Relaxed structures from a DFT study of these cases:
- the reaction [C4H4N]* + MoCl5 → Cl* + [C4H4N]MoCl4 at a full inhibitor layer of pyrrole (bound by pyrrole + OH* → C4H4N* + H2O; 2.7 per nm²), less one molecule per cell, on amorphous Al2O3 with 7.2 OH per nm²
- MoCl5 adsorbed on a full inhibitor layer of pyrrole (bound by pyrrole + OH* → C4H4N* + H2O; 2.7 per nm²), less one molecule per cell, on amorphous Al2O3 with 7.2 OH per nm²
- the reaction O-H* + MoCl5 → O-MoCl4* + HCl at a full inhibitor layer of pyrrole (bound by pyrrole + OH* → C4H4N* + H2O; 2.7 per nm²), less one molecule per cell, on amorphous Al2O3 with 7.2 OH per nm²
- the reaction [C4H4N]* + MoCl5 → Cl* + [C4H4N]MoCl4 at a full inhibitor layer of pyrrole (bound by pyrrole + OH* → C4H4N* + H2O; 2.7 per nm²) on amorphous Al2O3 with 7.2 OH per nm²
- the reaction MoCl5 → MoCl4* + Cl* at a full inhibitor layer of pyrrole (bound by pyrrole + OH* → C4H4N* + H2O; 2.7 per nm²) on amorphous Al2O3 with 7.2 OH per nm²
- the reaction O-H* + MoCl5 → O-MoCl4* + HCl at a full inhibitor layer of pyrrole (bound by pyrrole + OH* → C4H4N* + H2O; 2.7 per nm²) on amorphous Al2O3 with 7.2 OH per nm²
- MoCl5 adsorbed on a full inhibitor layer of pyrrole (bound by pyrrole + OH* → C4H4N* + H2O; 2.7 per nm²) on amorphous Al2O3 with 7.2 OH per nm²

They can include metastable forms and reference structures, such as a clean host or a free molecule. Learned potentials proposed many of the starting structures, and made any amorphous part.

A slab (Al36C12Cl5H23MoN3O58, net moment 1 μB), relaxed in r2SCAN+rVV10 with the first 52 atoms held:
138
Lattice="10.3634 0 0 -0.0736 10.699 0 0 0 27.5" pbc="T T F"
H 0.559 4.656 6
H 9.607 0.713 6.199
H 5.632 10.403 6.731
O 0.467 5.129 6.829
O 9.748 10.666 6.761
H 9.216 6.821 7.071
O 5.081 10.394 7.52
H 5.85 3.325 7.611
H 1.074 0.032 7.696
O 8.667 6.339 7.703
O 9.895 2.857 7.856
O 7.309 9.059 7.923
O 7.394 1.112 8.008
O 5.21 2.731 8.013
O 2.407 3.369 8.13
Al 9.449 4.684 8.081
Al 1.776 5.05 8.104
O 2.843 6.349 8.106
Al 8.641 10.293 8.097
O 1.708 0.529 8.281
Al 1.059 2.227 8.485
Al 5.694 1.061 8.626
O 7.882 4.029 8.639
O 9.609 8.793 8.656
Al 8.473 2.212 8.85
Al 5.698 9.097 8.78
Al 8.071 7.672 8.858
O 3.776 9.044 9.201
Al 3.864 3.176 9.336
O 0.419 4.942 9.326
O 9.387 0.712 9.424
Al 3.141 7.388 9.432
O 4.031 1.361 9.509
O 6.329 7.542 9.528
Al 2.936 10.63 9.5
O 5.972 10.427 9.972
Al 6.879 4.149 10.114
O 0.801 2.328 10.245
O 5.134 4.168 10.174
Al 10.305 8.272 10.16
O 1.593 7.613 10.329
O 9.011 7.104 10.36
O 7.605 2.534 10.503
O 2.728 4.054 10.619
Al 0.226 0.58 10.739
O 4.096 6.629 10.674
Al 0.954 4.024 10.781
O 1.936 10.629 10.955
O 7.274 5.504 11.122
Al 5.875 6.843 11.183
O 9.971 9.604 11.252
Al 4.009 4.947 11.604
Al 5.897 10.092 11.634
Al 8.886 5.94 11.723
O 10.056 4.554 11.943
Al 8.02 1.807 12.081
Al 1.998 7.276 12.078
O 9.732 1.289 12.221
O 6.393 8.444 12.223
O 4.394 10.539 12.476
O 6.878 0.542 12.584
O 2.489 5.655 12.572
O 5.228 5.983 12.619
O 0.293 7.439 12.661
Al 2.561 10.39 12.671
O 4.504 3.582 12.773
Al 10.113 9.134 12.902
O 2.76 8.534 13.061
O 7.647 3.1 13.181
O 2.321 1.427 13.328
O 8.631 5.957 13.523
O 0.909 10.232 13.525
Al 0.407 1.225 13.722
Al 3.534 2.547 13.791
Al 6.034 3.351 13.763
Al 9.64 4.377 13.818
Al 7.107 8.477 13.921
Al 5.425 0.229 13.985
O 8.852 8.633 13.989
O 0.184 2.899 14.331
Al 2.26 5.407 14.303
Al 5.168 6.151 14.326
Al 9.945 7.025 14.439
O 5.093 1.894 14.457
O 0.561 5.501 14.536
H 1.633 3.353 14.81
O 2.59 3.714 14.783
O 6.672 10.003 14.814
O 6.016 4.697 14.882
O 3.512 6.567 14.891
O 6.494 7.153 14.871
Al 2.87 8.331 14.925
O 4.007 9.9 14.89
O 9.548 0.823 15.057
O 1.037 8.002 15.172
O 8.639 4.154 15.373
Al 7.563 5.593 15.431
Al 8.125 0.016 15.691
Al 9.26 2.539 15.726
H 4.151 10.031 15.842
O 8.943 6.712 15.943
H 0.825 8.206 16.099
O 7.668 1.671 16.258
H 6.867 2.042 16.647
H 8.823 7.273 16.724
N 3.021 8.576 16.862
H 0.294 10.019 16.874
H 2.773 0.004 17.02
N 8.573 9.628 17.077
H 10.19 4.973 17.153
N -0.013 2.85 17.262
C 9.9 9.482 17.421
Cl 4.827 2.822 17.453
H 3.458 6.6 17.536
C 2.937 9.781 17.537
C 0.254 4.129 17.676
Cl 6.695 5.597 17.665
C 3.292 7.63 17.815
H 6.772 8.767 17.856
C 7.847 8.831 17.931
H 0.57 0.954 18.048
C 0.654 2.027 18.119
C 10.019 8.6 18.477
C 1.11 4.111 18.799
C 8.703 8.182 18.799
C 3.15 9.592 18.896
H 0.578 8.307 18.957
C 1.362 2.781 19.081
C 3.373 8.219 19.074
Mo 5.959 3.713 19.215
H 1.47 4.982 19.324
Cl 8.131 3.304 19.546
H 8.411 7.489 19.571
H 3.153 10.363 19.65
H 1.969 2.375 19.875
H 3.589 7.712 19.999
Cl 4.979 5.329 20.423
Cl 5.224 2.033 20.603

A slab (Al36C12Cl5H23MoN3O58, net moment 1 μB), relaxed in r2SCAN+rVV10 with the first 52 atoms held:
138
Lattice="10.3634 0 0 -0.0736 10.699 0 0 0 27.5" pbc="T T F"
H 0.559 4.656 6
H 9.607 0.713 6.199
H 5.632 10.403 6.731
O 0.467 5.129 6.829
O 9.748 10.666 6.761
H 9.216 6.821 7.071
O 5.081 10.394 7.52
H 5.85 3.325 7.611
H 1.074 0.032 7.696
O 8.667 6.339 7.703
O 9.895 2.857 7.856
O 7.309 9.059 7.923
O 7.394 1.112 8.008
O 5.21 2.731 8.013
O 2.407 3.369 8.13
Al 9.449 4.684 8.081
Al 1.776 5.05 8.104
O 2.843 6.349 8.106
Al 8.641 10.293 8.097
O 1.708 0.529 8.281
Al 1.059 2.227 8.485
Al 5.694 1.061 8.626
O 7.882 4.029 8.639
O 9.609 8.793 8.656
Al 8.473 2.212 8.85
Al 5.698 9.097 8.78
Al 8.071 7.672 8.858
O 3.776 9.044 9.201
Al 3.864 3.176 9.336
O 0.419 4.942 9.326
O 9.387 0.712 9.424
Al 3.141 7.388 9.432
O 4.031 1.361 9.509
O 6.329 7.542 9.528
Al 2.936 10.63 9.5
O 5.972 10.427 9.972
Al 6.879 4.149 10.114
O 0.801 2.328 10.245
O 5.134 4.168 10.174
Al 10.305 8.272 10.16
O 1.593 7.613 10.329
O 9.011 7.104 10.36
O 7.605 2.534 10.503
O 2.728 4.054 10.619
Al 0.226 0.58 10.739
O 4.096 6.629 10.674
Al 0.954 4.024 10.781
O 1.936 10.629 10.955
O 7.274 5.504 11.122
Al 5.875 6.843 11.183
O 9.971 9.604 11.252
Al 4.009 4.947 11.604
Al 5.896 10.092 11.634
Al 8.886 5.941 11.722
O 10.057 4.555 11.943
Al 8.019 1.807 12.081
Al 1.998 7.276 12.078
O 9.732 1.289 12.222
O 6.393 8.444 12.224
O 4.393 10.54 12.478
O 6.877 0.542 12.584
O 2.488 5.655 12.57
O 5.228 5.982 12.619
O 0.295 7.441 12.663
Al 2.56 10.39 12.671
O 4.504 3.582 12.774
Al 10.112 9.135 12.902
O 2.76 8.535 13.062
O 7.645 3.099 13.181
O 2.32 1.427 13.328
O 8.631 5.959 13.522
O 0.908 10.232 13.525
Al 0.407 1.224 13.722
Al 3.533 2.547 13.789
Al 6.034 3.351 13.763
Al 9.643 4.379 13.817
Al 7.107 8.479 13.921
Al 5.424 0.229 13.987
O 8.852 8.634 13.989
O 0.187 2.899 14.329
Al 2.261 5.407 14.302
Al 5.17 6.151 14.326
Al 9.947 7.027 14.439
O 5.092 1.895 14.456
O 0.562 5.501 14.537
H 1.632 3.353 14.805
O 2.589 3.713 14.781
O 6.672 10.005 14.815
O 6.018 4.698 14.882
O 3.513 6.565 14.888
O 6.495 7.153 14.872
Al 2.873 8.329 14.925
O 4.009 9.897 14.893
O 9.55 0.825 15.061
O 1.04 8.002 15.172
O 8.643 4.156 15.368
Al 7.567 5.594 15.427
Al 8.123 0.021 15.694
Al 9.261 2.542 15.725
H 4.159 10.022 15.845
O 8.947 6.714 15.944
H 0.84 8.183 16.106
O 7.664 1.678 16.254
H 6.867 2.052 16.647
H 8.806 7.296 16.706
N 3.027 8.561 16.861
H 0.288 10.011 16.886
H 2.737 10.69 17.038
N 8.564 9.631 17.081
H 10.113 4.981 17.209
N -0.019 2.86 17.263
Cl 4.793 2.864 17.418
C 9.888 9.485 17.437
H 3.42 6.57 17.519
C 2.952 9.759 17.547
C 0.203 4.137 17.711
Cl 6.734 5.579 17.674
C 3.266 7.599 17.808
H 6.755 8.781 17.854
C 7.83 8.843 17.936
H 0.625 0.966 18.002
C 0.672 2.039 18.101
C 9.997 8.612 18.501
C 1.054 4.118 18.838
C 8.679 8.201 18.817
C 3.137 9.552 18.907
H 0.552 8.321 18.988
C 1.349 2.791 19.088
C 3.335 8.173 19.073
Mo 5.928 3.711 19.202
H 1.379 4.986 19.391
Cl 8.077 3.209 19.549
H 8.379 7.515 19.593
H 3.137 10.314 19.67
H 1.968 2.385 19.873
H 3.526 7.652 19.996
Cl 5.02 5.354 20.431
Cl 5.107 2.049 20.567

A slab (Al36C12Cl5H23MoN3O58, net moment 3 μB), relaxed in r2SCAN+rVV10 with the first 52 atoms held:
138
Lattice="10.3634 0 0 -0.0736 10.699 0 0 0 27.5" pbc="T T F"
H 0.559 4.656 6
H 9.607 0.713 6.199
H 5.632 10.403 6.731
O 0.467 5.129 6.829
O 9.748 10.666 6.761
H 9.216 6.821 7.071
O 5.081 10.394 7.52
H 5.85 3.325 7.611
H 1.074 0.032 7.696
O 8.667 6.339 7.703
O 9.895 2.857 7.856
O 7.309 9.059 7.923
O 7.394 1.112 8.008
O 5.21 2.731 8.013
O 2.407 3.369 8.13
Al 9.449 4.684 8.081
Al 1.776 5.05 8.104
O 2.843 6.349 8.106
Al 8.641 10.293 8.097
O 1.708 0.529 8.281
Al 1.059 2.227 8.485
Al 5.694 1.061 8.626
O 7.882 4.029 8.639
O 9.609 8.793 8.656
Al 8.473 2.212 8.85
Al 5.698 9.097 8.78
Al 8.071 7.672 8.858
O 3.776 9.044 9.201
Al 3.864 3.176 9.336
O 0.419 4.942 9.326
O 9.387 0.712 9.424
Al 3.141 7.388 9.432
O 4.031 1.361 9.509
O 6.329 7.542 9.528
Al 2.936 10.63 9.5
O 5.972 10.427 9.972
Al 6.879 4.149 10.114
O 0.801 2.328 10.245
O 5.134 4.168 10.174
Al 10.305 8.272 10.16
O 1.593 7.613 10.329
O 9.011 7.104 10.36
O 7.605 2.534 10.503
O 2.728 4.054 10.619
Al 0.226 0.58 10.739
O 4.096 6.629 10.674
Al 0.954 4.024 10.781
O 1.936 10.629 10.955
O 7.274 5.504 11.122
Al 5.875 6.843 11.183
O 9.971 9.604 11.252
Al 4.009 4.947 11.604
Al 5.894 10.091 11.636
Al 8.885 5.94 11.719
O 10.059 4.553 11.946
Al 8.01 1.805 12.082
Al 1.996 7.283 12.077
O 9.729 1.299 12.211
O 6.389 8.438 12.222
O 4.389 10.539 12.475
O 6.875 0.537 12.589
O 2.485 5.66 12.565
O 5.228 5.985 12.623
O 0.296 7.449 12.667
Al 2.556 10.392 12.673
O 4.508 3.586 12.778
Al 10.106 9.14 12.905
O 2.757 8.538 13.063
O 7.63 3.086 13.192
O 2.307 1.436 13.307
O 8.638 5.97 13.512
O 0.903 10.238 13.528
Al 0.4 1.231 13.707
Al 3.524 2.548 13.778
Al 6.026 3.341 13.792
Al 9.65 4.391 13.816
Al 7.097 8.463 13.92
Al 5.406 0.231 13.991
O 8.842 8.641 13.991
O 0.184 2.898 14.349
Al 2.261 5.414 14.294
Al 5.166 6.146 14.331
Al 9.941 7.034 14.438
O 5.067 1.893 14.47
O 0.563 5.511 14.544
O 2.567 3.716 14.748
H 1.606 3.355 14.768
O 6.642 9.984 14.81
O 6.008 4.696 14.904
O 3.507 6.573 14.887
O 6.492 7.143 14.887
Al 2.86 8.337 14.927
O 3.961 9.931 14.888
O 9.496 0.828 15
O 1.027 8.017 15.178
O 8.64 4.158 15.343
Al 7.558 5.584 15.455
Al 8.102 0.003 15.666
Al 9.209 2.528 15.691
H 4.075 10.091 15.839
O 8.944 6.712 15.942
H 0.816 8.229 16.103
O 7.618 1.662 16.223
H 8.821 7.276 16.721
N 3.029 8.574 16.862
H 0.278 10.116 16.901
H 7.11 1.932 16.997
H 0.03 4.924 16.997
H 2.611 10.682 17.05
N 8.566 9.643 17.067
N 10.153 2.835 17.331
C 9.896 9.538 17.425
Cl 4.001 3.799 17.474
H 3.567 6.615 17.501
C 2.918 9.771 17.549
C 0.183 4.097 17.678
Cl 6.937 5.415 17.74
C 3.376 7.636 17.796
H 6.785 8.72 17.824
C 7.857 8.821 17.913
H 10.169 0.998 18.418
C 0.067 2.047 18.407
C 10.031 8.663 18.482
C 8.725 8.201 18.79
C 3.192 9.584 18.897
C 0.739 4.102 18.983
H 0.594 8.401 18.971
C 3.481 8.221 19.055
Mo 5.464 3.897 19.194
Cl 7.176 2.4 19.257
C 0.67 2.809 19.443
H 1.135 4.969 19.49
H 8.445 7.497 19.557
H 3.187 10.351 19.656
H 3.755 7.715 19.967
H 0.998 2.423 20.394
Cl 4.129 2.586 20.547
Cl 5.5 5.619 20.639

A slab (Al36C12H23N3O58), relaxed in r2SCAN+rVV10 with the first 52 atoms held:
132
Lattice="10.3634 0 0 -0.0736 10.699 0 0 0 27.5" pbc="T T F"
H 0.559 4.656 6
H 9.607 0.713 6.199
H 5.632 10.403 6.731
O 0.467 5.129 6.829
O 9.748 10.666 6.761
H 9.216 6.821 7.071
O 5.081 10.394 7.52
H 5.85 3.325 7.611
H 1.074 0.032 7.696
O 8.667 6.339 7.703
O 9.895 2.857 7.856
O 7.309 9.059 7.923
O 7.394 1.112 8.008
O 5.21 2.731 8.013
O 2.407 3.369 8.13
Al 9.449 4.684 8.081
Al 1.776 5.05 8.104
O 2.843 6.349 8.106
Al 8.641 10.293 8.097
O 1.708 0.529 8.281
Al 1.059 2.227 8.485
Al 5.694 1.061 8.626
O 7.882 4.029 8.639
O 9.609 8.793 8.656
Al 8.473 2.212 8.85
Al 5.698 9.097 8.78
Al 8.071 7.672 8.858
O 3.776 9.044 9.201
Al 3.864 3.176 9.336
O 0.419 4.942 9.326
O 9.387 0.712 9.424
Al 3.141 7.388 9.432
O 4.031 1.361 9.509
O 6.329 7.542 9.528
Al 2.936 10.63 9.5
O 5.972 10.427 9.972
Al 6.879 4.149 10.114
O 0.801 2.328 10.245
O 5.134 4.168 10.174
Al 10.305 8.272 10.16
O 1.593 7.613 10.329
O 9.011 7.104 10.36
O 7.605 2.534 10.503
O 2.728 4.054 10.619
Al 0.226 0.58 10.739
O 4.096 6.629 10.674
Al 0.954 4.024 10.781
O 1.936 10.629 10.955
O 7.274 5.504 11.122
Al 5.875 6.843 11.183
O 9.971 9.604 11.252
Al 4.009 4.947 11.604
Al 5.881 10.111 11.638
Al 8.884 5.936 11.696
O 10.08 4.599 11.937
Al 7.999 1.814 12.093
Al 2.011 7.285 12.098
O 9.709 1.275 12.199
O 6.384 8.459 12.213
O 4.388 10.558 12.497
O 6.872 0.535 12.599
O 2.492 5.646 12.59
O 5.244 5.968 12.615
O 0.322 7.48 12.711
Al 2.558 10.411 12.683
O 4.469 3.594 12.803
Al 10.112 9.171 12.905
O 2.773 8.55 13.08
O 7.557 3.107 13.157
O 2.314 1.465 13.316
O 8.656 5.982 13.498
O 0.914 10.26 13.521
Al 0.403 1.254 13.697
Al 3.511 2.561 13.839
Al 5.991 3.367 13.801
Al 9.763 4.424 13.808
Al 7.109 8.551 13.898
Al 5.401 0.257 14.012
O 8.856 8.659 13.994
O 0.14 2.909 14.212
Al 2.292 5.407 14.333
Al 5.162 6.179 14.316
O 5.072 1.917 14.511
Al 10.005 7.103 14.486
O 0.601 5.566 14.562
O 6.52 7.175 14.794
O 6.651 10.035 14.836
O 2.864 3.825 14.943
O 6.049 4.75 14.923
O 3.526 6.604 14.855
O 3.935 9.987 14.926
O 9.514 0.834 15.012
Al 2.896 8.355 14.955
Al 7.669 5.653 15.065
O 8.664 4.199 15.305
O 1.051 8.092 15.256
Al 9.297 2.58 15.642
Al 8.113 0.064 15.716
H 2.531 3.524 15.828
O 8.904 6.718 15.917
H 4.046 10.13 15.883
H 0.885 8.233 16.203
O 7.69 1.743 16.259
H 1.31 1.02 16.637
H 8.65 7.326 16.631
H 7.022 2.089 16.85
N 3.212 8.412 16.869
N 0.189 2.786 17.025
C 1.318 2.009 17.069
N 8.418 9.637 17.118
H 3.915 6.436 17.259
H 2.631 10.436 17.324
H 0.125 10.109 17.402
H 6.522 8.688 17.48
C 0.507 3.983 17.618
C 2.347 2.696 17.694
H 10.147 4.783 17.656
C 3.712 7.413 17.667
C 7.567 8.751 17.749
C 3.066 9.517 17.69
C 9.663 9.479 17.694
H 3.33 2.309 17.921
C 1.817 3.968 18.05
H 2.323 4.764 18.575
C 8.27 8.038 18.7
C 9.611 8.503 18.664
C 3.881 7.867 18.96
C 3.464 9.215 18.978
H 0.074 8.178 19.278
H 7.859 7.284 19.353
H 4.261 7.292 19.791
H 3.442 9.884 19.823

A slab (Al36C12H23N3O58), relaxed in r2SCAN+rVV10 with the first 52 atoms held:
132
Lattice="10.3634 0 0 -0.0736 10.699 0 0 0 27.5" pbc="T T F"
H 0.559 4.656 6
H 9.607 0.713 6.199
H 5.632 10.403 6.731
O 0.467 5.129 6.829
O 9.748 10.666 6.761
H 9.216 6.821 7.071
O 5.081 10.394 7.52
H 5.85 3.325 7.611
H 1.074 0.032 7.696
O 8.667 6.339 7.703
O 9.895 2.857 7.856
O 7.309 9.059 7.923
O 7.394 1.112 8.008
O 5.21 2.731 8.013
O 2.407 3.369 8.13
Al 9.449 4.684 8.081
Al 1.776 5.05 8.104
O 2.843 6.349 8.106
Al 8.641 10.293 8.097
O 1.708 0.529 8.281
Al 1.059 2.227 8.485
Al 5.694 1.061 8.626
O 7.882 4.029 8.639
O 9.609 8.793 8.656
Al 8.473 2.212 8.85
Al 5.698 9.097 8.78
Al 8.071 7.672 8.858
O 3.776 9.044 9.201
Al 3.864 3.176 9.336
O 0.419 4.942 9.326
O 9.387 0.712 9.424
Al 3.141 7.388 9.432
O 4.031 1.361 9.509
O 6.329 7.542 9.528
Al 2.936 10.63 9.5
O 5.972 10.427 9.972
Al 6.879 4.149 10.114
O 0.801 2.328 10.245
O 5.134 4.168 10.174
Al 10.305 8.272 10.16
O 1.593 7.613 10.329
O 9.011 7.104 10.36
O 7.605 2.534 10.503
O 2.728 4.054 10.619
Al 0.226 0.58 10.739
O 4.096 6.629 10.674
Al 0.954 4.024 10.781
O 1.936 10.629 10.955
O 7.274 5.504 11.122
Al 5.875 6.843 11.183
O 9.971 9.604 11.252
Al 4.009 4.947 11.604
Al 5.881 10.105 11.637
Al 8.888 5.932 11.701
O 10.066 4.563 11.943
Al 7.998 1.81 12.089
Al 1.999 7.282 12.086
O 9.716 1.291 12.217
O 6.381 8.455 12.214
O 4.383 10.547 12.488
O 6.871 0.535 12.593
O 2.487 5.655 12.57
O 5.241 5.97 12.614
O 0.296 7.454 12.68
Al 2.551 10.399 12.685
O 4.474 3.602 12.814
Al 10.102 9.149 12.902
O 2.757 8.539 13.074
O 7.568 3.109 13.151
O 2.307 1.436 13.317
O 8.636 5.955 13.499
O 0.896 10.239 13.532
Al 0.386 1.228 13.728
Al 3.506 2.547 13.815
Al 5.999 3.351 13.804
Al 9.73 4.371 13.81
Al 7.098 8.537 13.905
Al 5.388 0.244 14.011
O 8.845 8.634 13.982
O 0.205 2.894 14.313
Al 2.273 5.404 14.308
Al 5.155 6.168 14.315
O 5.064 1.909 14.497
O 0.576 5.534 14.523
Al 9.979 7.066 14.462
O 2.628 3.734 14.838
O 6.508 7.162 14.801
O 6.642 10.028 14.831
O 6.034 4.734 14.922
O 3.515 6.572 14.863
Al 2.877 8.338 14.945
O 3.926 9.971 14.903
O 9.49 0.844 15.04
H 1.71 3.368 14.999
Al 7.653 5.628 15.071
O 1.035 8.039 15.218
O 8.639 4.155 15.294
Al 8.092 0.05 15.735
Al 9.289 2.568 15.751
O 8.893 6.683 15.9
H 4.002 10.14 15.86
H 0.863 8.174 16.165
O 7.663 1.71 16.316
H 8.718 7.216 16.694
N 3.145 8.452 16.849
H 7.054 2.007 16.993
N 8.42 9.577 17.092
N 0.047 2.881 17.199
H 10.203 5.009 17.247
H 0.163 9.927 17.204
H 2.555 10.499 17.186
H 3.831 6.492 17.345
H 0.873 0.963 17.641
C 0.417 4.158 17.575
H 6.514 8.709 17.569
C 9.694 9.353 17.575
C 2.967 9.593 17.615
C 0.984 2.028 17.741
C 3.618 7.487 17.703
C 7.576 8.723 17.77
C 1.56 4.11 18.343
C 1.925 2.744 18.449
C 9.667 8.368 18.535
C 8.309 7.962 18.658
H 2.058 4.96 18.785
C 3.322 9.344 18.926
H 2.755 2.329 19.002
C 3.739 7.997 18.981
H 0.155 7.993 19.083
H 7.915 7.214 19.328
H 3.27 10.047 19.744
H 4.092 7.46 19.848

A slab (Al36C12Cl5H23MoN3O58, net moment 1 μB), relaxed in r2SCAN+rVV10 with the first 52 atoms held:
138
Lattice="10.3634 0 0 -0.0736 10.699 0 0 0 27.5" pbc="T T F"
H 0.559 4.656 6
H 9.607 0.713 6.199
H 5.632 10.403 6.731
O 0.467 5.129 6.829
O 9.748 10.666 6.761
H 9.216 6.821 7.071
O 5.081 10.394 7.52
H 5.85 3.325 7.611
H 1.074 0.032 7.696
O 8.667 6.339 7.703
O 9.895 2.857 7.856
O 7.309 9.059 7.923
O 7.394 1.112 8.008
O 5.21 2.731 8.013
O 2.407 3.369 8.13
Al 9.449 4.684 8.081
Al 1.776 5.05 8.104
O 2.843 6.349 8.106
Al 8.641 10.293 8.097
O 1.708 0.529 8.281
Al 1.059 2.227 8.485
Al 5.694 1.061 8.626
O 7.882 4.029 8.639
O 9.609 8.793 8.656
Al 8.473 2.212 8.85
Al 5.698 9.097 8.78
Al 8.071 7.672 8.858
O 3.776 9.044 9.201
Al 3.864 3.176 9.336
O 0.419 4.942 9.326
O 9.387 0.712 9.424
Al 3.141 7.388 9.432
O 4.031 1.361 9.509
O 6.329 7.542 9.528
Al 2.936 10.63 9.5
O 5.972 10.427 9.972
Al 6.879 4.149 10.114
O 0.801 2.328 10.245
O 5.134 4.168 10.174
Al 10.305 8.272 10.16
O 1.593 7.613 10.329
O 9.011 7.104 10.36
O 7.605 2.534 10.503
O 2.728 4.054 10.619
Al 0.226 0.58 10.739
O 4.096 6.629 10.674
Al 0.954 4.024 10.781
O 1.936 10.629 10.955
O 7.274 5.504 11.122
Al 5.875 6.843 11.183
O 9.971 9.604 11.252
Al 4.009 4.947 11.604
Al 5.898 10.109 11.641
Al 8.888 5.921 11.701
O 10.062 4.54 11.948
Al 7.993 1.824 12.103
Al 2 7.277 12.088
O 9.722 1.311 12.191
O 6.379 8.454 12.204
O 4.387 10.538 12.49
O 6.878 0.54 12.608
O 2.483 5.642 12.582
O 5.228 5.979 12.614
O 0.308 7.467 12.687
Al 2.567 10.405 12.69
O 4.516 3.591 12.751
Al 10.109 9.178 12.925
O 7.609 3.173 13.124
O 2.711 8.572 13.077
O 2.335 1.532 13.195
Al 0.536 1.38 13.537
O 8.626 5.945 13.493
O 0.854 10.349 13.584
Al 3.553 2.587 13.79
Al 6.026 3.378 13.771
Al 9.648 4.305 13.826
Al 7.097 8.54 13.901
O 8.836 8.621 13.949
Al 5.359 0.244 14.017
Al 2.25 5.401 14.325
Al 5.129 6.174 14.316
O 0.02 2.777 14.364
Al 9.972 7.039 14.435
O 5.089 1.923 14.455
O 0.55 5.474 14.516
O 3.485 6.616 14.84
O 6.491 7.163 14.792
O 2.876 3.827 14.886
O 6.028 4.744 14.896
O 6.493 9.935 14.851
O 3.739 10.083 14.899
Al 2.838 8.36 14.962
Al 7.629 5.672 15.07
O 1.011 8.045 15.209
O 8.597 4.193 15.336
O 8.722 1.078 15.568
H 2.664 3.512 15.813
H 3.8 10.339 15.835
O 8.89 6.709 15.865
Al 9.269 2.671 15.973
H 0.755 8.243 16.131
Al 7.526 10.649 16.156
H 1.476 1.111 16.432
H 8.867 7.075 16.766
N 3.157 8.402 16.874
C 1.533 2.055 16.959
N 0.422 2.844 17.072
H 7.431 3.679 17.086
H -0.046 10.123 17.06
H 3.905 6.425 17.217
N 8.329 9.373 17.22
Cl 5.98 0.807 17.421
H 2.491 10.378 17.415
O 8.013 3.004 17.474
C 9.682 9.363 17.488
C 2.619 2.662 17.579
C 3.658 7.381 17.646
H 3.613 2.258 17.695
C 2.935 9.448 17.741
C 0.793 3.96 17.772
H 0.074 4.739 17.981
H 6.687 8.223 17.973
C 7.755 8.396 17.994
C 2.134 3.89 18.105
Cl 5.737 4.387 18.369
C 9.971 8.372 18.404
H 2.693 4.606 18.686
C 8.734 7.745 18.722
H 0.579 8.154 18.823
C 3.759 7.779 18.975
C 3.299 9.1 19.037
Mo 7.157 2.602 19.197
H 8.572 6.936 19.418
Cl 8.776 1.034 19.503
H 4.129 7.17 19.785
H 3.222 9.737 19.904
Cl 5.488 1.786 20.462
Cl 8.138 4.022 20.632
